Relaxed structures: Cmc21 WP2(010) on Im-3m Nb(110)

6 cells of WP2(010) on 12 of Nb(110), with [100] along [1-10]; the film is strained by −0.6% and −2.1% in the plane and +0.8% along its normal. The learned potential PET-MAD placed the film on the substrate, for up to three pairs of terminations. DFT then relaxed up to 6 Å on each side of the interface, with the rest of the substrate held and the rest of the film rigid, and the same atoms of each slab alone.

The interface (60 Nb, 72 P and 36 W atoms), relaxed in r2SCAN+rVV10:
168
Lattice="-7.6077 5.3795 0 -5.7058 -8.0692 0 0 0 40.32" pbc="T T F"
Nb -6.659 -5.383 6.754
Nb -3.806 -5.383 6.754
Nb -10.463 -2.694 6.754
Nb -7.61 -2.694 6.754
Nb -4.757 -2.694 6.754
Nb -1.904 -2.694 6.754
Nb -8.561 -0.004 6.754
Nb -5.708 -0.004 6.754
Nb -2.855 -0.004 6.754
Nb -0.002 -0.004 6.754
Nb -6.659 2.686 6.754
Nb -3.806 2.686 6.754
Nb -4.757 -6.726 8.98
Nb -8.561 -4.036 8.98
Nb -5.708 -4.036 8.98
Nb -2.855 -4.036 8.98
Nb -9.512 -1.346 8.98
Nb -6.659 -1.346 8.98
Nb -3.806 -1.346 8.98
Nb -0.953 -1.346 8.98
Nb -7.61 1.343 8.98
Nb -4.757 1.343 8.98
Nb -1.904 1.343 8.98
Nb -5.708 4.033 8.98
Nb -6.657 -5.38 11.327
Nb -3.804 -5.38 11.327
Nb -10.461 -2.69 11.327
Nb -7.608 -2.69 11.327
Nb -4.755 -2.69 11.327
Nb -1.902 -2.69 11.327
Nb -8.559 0 11.327
Nb -5.706 0 11.327
Nb -2.853 0 11.327
Nb 0 0 11.327
Nb -6.657 2.69 11.327
Nb -3.804 2.69 11.327
Nb -2.913 -4.119 13.542
Nb -0.916 -1.295 13.488
Nb -4.757 -6.726 13.596
Nb -5.736 -4.044 13.63
Nb -9.509 -1.377 13.63
Nb -6.711 -1.422 13.632
Nb -3.854 -1.338 13.592
Nb -7.585 1.3 13.592
Nb -4.763 1.333 13.621
Nb -1.958 1.33 13.61
Nb -5.702 3.977 13.61
Nb -8.574 -4.056 13.682
Nb -9.494 2.71 15.437
Nb -6.516 -5.609 15.864
Nb -10.726 -2.632 15.862
Nb -0.137 -0.193 15.925
Nb -5.797 -0.127 15.895
Nb -7.675 -2.785 16.032
Nb -4.783 -2.768 16.015
Nb -8.624 -0.054 16.014
Nb -2.879 0.022 16.03
Nb -6.626 2.674 16.032
Nb -3.686 -5.212 16.149
Nb -3.846 2.631 16.064
P -4.818 -6.809 17.651
P -2.012 -2.838 17.809
P -4.437 -1.022 17.804
P -7.097 0.858 17.803
P -7.535 -4.853 17.86
P -9.675 -3.339 17.86
W -6.918 -7.036 18.933
W -11.939 -3.485 18.933
W -6.567 -1.214 18.971
P -3.875 -5.476 19.127
W -4.068 -3.074 19.069
P -1.006 -1.419 19.108
W -9.155 0.524 19.068
W -9.478 -5.33 19.16
P -6.425 -3.629 19.206
P -8.892 -1.884 19.205
P -3.493 0.337 19.169
P -6.13 2.201 19.169
P -5.316 -7.513 20.744
P -10.393 -3.878 20.85
P -2.437 -3.441 20.847
P -4.981 -1.666 20.82
P -7.523 0.132 20.82
P -7.805 -5.708 20.85
W -5.472 -5.053 21.018
W -10.553 -1.461 21.019
W -2.603 -1.004 21.038
W -5.162 0.775 21.017
W -7.692 2.595 21.038
W -8.001 -3.24 21.077
P -3.356 -4.742 22.279
P -5.88 -2.946 22.286
P -8.428 -1.144 22.286
P -0.487 -0.685 22.263
P -3.039 1.079 22.284
P -5.581 2.877 22.283
P -6.041 -5.831 23.353
P -8.577 -4.038 23.353
P -11.113 -2.245 23.353
P -3.188 -1.796 23.353
P -5.724 -0.003 23.353
P -8.26 1.79 23.353
W -8.154 -6.161 24.57
W -10.69 -4.368 24.57
W -13.226 -2.575 24.57
W -5.301 -2.127 24.57
W -7.837 -0.333 24.57
W -10.373 1.46 24.57
P -5.123 -4.575 24.827
P -7.659 -2.782 24.827
P -10.195 -0.989 24.827
P -2.27 -0.54 24.827
P -4.806 1.253 24.827
P -7.342 3.046 24.827
P -6.551 -6.591 26.407
P -9.087 -4.798 26.407
P -11.623 -3.004 26.407
P -3.698 -2.556 26.407
P -6.234 -0.763 26.407
P -8.77 1.03 26.407
W -6.729 -4.142 26.664
W -9.265 -2.349 26.664
W -11.801 -0.556 26.664
W -3.876 -0.107 26.664
W -6.412 1.686 26.664
W -8.948 3.479 26.664
P -4.618 -3.812 27.881
P -7.154 -2.019 27.881
P -9.69 -0.225 27.881
P -1.765 0.223 27.881
P -4.301 2.016 27.881
P -6.837 3.809 27.881
P -4.786 -6.764 28.954
P -7.322 -4.971 28.954
P -9.858 -3.178 28.954
P -1.933 -2.73 28.954
P -4.469 -0.937 28.954
P -7.005 0.857 28.954
W -6.89 -7.052 30.211
W -9.426 -5.258 30.211
W -11.962 -3.465 30.211
W -4.037 -3.017 30.211
W -6.573 -1.224 30.211
W -9.109 0.569 30.211
P -3.861 -5.46 30.371
P -6.397 -3.667 30.371
P -8.933 -1.874 30.371
P -1.008 -1.425 30.371
P -3.544 0.368 30.371
P -6.08 2.161 30.371
W -5.456 -5.024 32.131
W -7.992 -3.231 32.131
W -10.528 -1.438 32.131
W -2.603 -0.99 32.131
W -5.139 0.804 32.131
W -7.675 2.597 32.131
P -5.302 -7.499 32.171
P -7.838 -5.705 32.171
P -10.374 -3.912 32.171
P -2.449 -3.464 32.171
P -4.985 -1.671 32.171
P -7.521 0.122 32.171
P -3.439 -4.862 33.568
P -5.975 -3.069 33.568
P -8.511 -1.276 33.568
P -0.586 -0.828 33.568
P -3.122 0.966 33.568
P -5.658 2.759 33.568

The strained slab of Cmc21 WP2(010) alone (72 P and 36 W atoms), relaxed in r2SCAN+rVV10:
108
Lattice="-7.6077 5.3795 0 -5.7058 -8.0692 0 0 0 30.24" pbc="T T F"
P -4.867 -6.874 7.162
P -7.403 -5.081 7.162
P -9.939 -3.288 7.162
P -2.014 -2.84 7.162
P -4.55 -1.046 7.162
P -7.086 0.747 7.162
W -6.906 -7.068 8.562
W -9.442 -5.275 8.562
W -11.978 -3.481 8.562
W -4.053 -3.033 8.562
W -6.589 -1.24 8.562
W -9.125 0.553 8.562
P -3.913 -5.525 8.652
P -6.449 -3.732 8.652
P -8.985 -1.939 8.652
P -1.06 -1.491 8.652
P -3.596 0.302 8.652
P -6.132 2.095 8.652
P -5.336 -7.537 10.342
P -7.872 -5.744 10.342
P -10.408 -3.951 10.342
P -2.483 -3.502 10.342
P -5.019 -1.709 10.342
P -7.555 0.084 10.342
W -5.507 -5.089 10.535
W -8.043 -3.296 10.535
W -10.579 -1.502 10.535
W -2.654 -1.054 10.535
W -5.19 0.739 10.535
W -7.726 2.532 10.535
P -3.389 -4.784 11.787
P -5.925 -2.991 11.787
P -8.461 -1.198 11.787
P -0.536 -0.75 11.787
P -3.072 1.043 11.787
P -5.608 2.837 11.787
P -6.075 -5.872 12.857
P -8.611 -4.078 12.857
P -11.147 -2.285 12.857
P -3.223 -1.837 12.857
P -5.758 -0.044 12.857
P -8.294 1.749 12.857
W -5.652 -7.995 14.074
W -8.188 -6.202 14.074
W -10.724 -4.409 14.074
W -2.799 -3.96 14.074
W -5.335 -2.167 14.074
W -7.871 -0.374 14.074
P -5.157 -4.615 14.331
P -7.693 -2.822 14.331
P -10.229 -1.029 14.331
P -2.304 -0.581 14.331
P -4.84 1.212 14.331
P -7.376 3.005 14.331
P -6.585 -6.631 15.911
P -9.121 -4.838 15.911
P -11.657 -3.045 15.911
P -3.732 -2.597 15.911
P -6.268 -0.804 15.911
P -8.804 0.99 15.911
W -4.227 -5.976 16.168
W -6.763 -4.182 16.168
W -9.299 -2.389 16.168
W -1.374 -1.941 16.168
W -3.91 -0.148 16.168
W -6.446 1.645 16.168
P -4.652 -3.852 17.385
P -7.188 -2.059 17.385
P -9.724 -0.266 17.385
P -1.799 0.182 17.385
P -4.335 1.975 17.385
P -6.871 3.769 17.385
P -4.82 -6.805 18.458
P -7.356 -5.012 18.458
P -9.892 -3.219 18.458
P -1.967 -2.77 18.458
P -4.503 -0.977 18.458
P -7.039 0.816 18.458
W -6.924 -7.092 19.715
W -9.46 -5.299 19.715
W -11.996 -3.506 19.715
W -4.071 -3.058 19.715
W -6.607 -1.264 19.715
W -9.143 0.529 19.715
P -3.896 -5.5 19.876
P -6.431 -3.707 19.876
P -8.967 -1.914 19.876
P -1.043 -1.466 19.876
P -3.579 0.327 19.876
P -6.114 2.12 19.876
W -5.49 -5.065 21.635
W -8.027 -3.272 21.635
W -10.562 -1.479 21.635
W -2.638 -1.03 21.635
W -5.174 0.763 21.635
W -7.71 2.556 21.635
P -5.337 -7.539 21.675
P -7.872 -5.746 21.675
P -10.408 -3.953 21.675
P -2.484 -3.505 21.675
P -5.019 -1.711 21.675
P -7.556 0.082 21.675
P -3.473 -4.903 23.073
P -6.009 -3.11 23.073
P -8.545 -1.316 23.073
P -0.62 -0.868 23.073
P -3.156 0.925 23.073
P -5.692 2.718 23.073
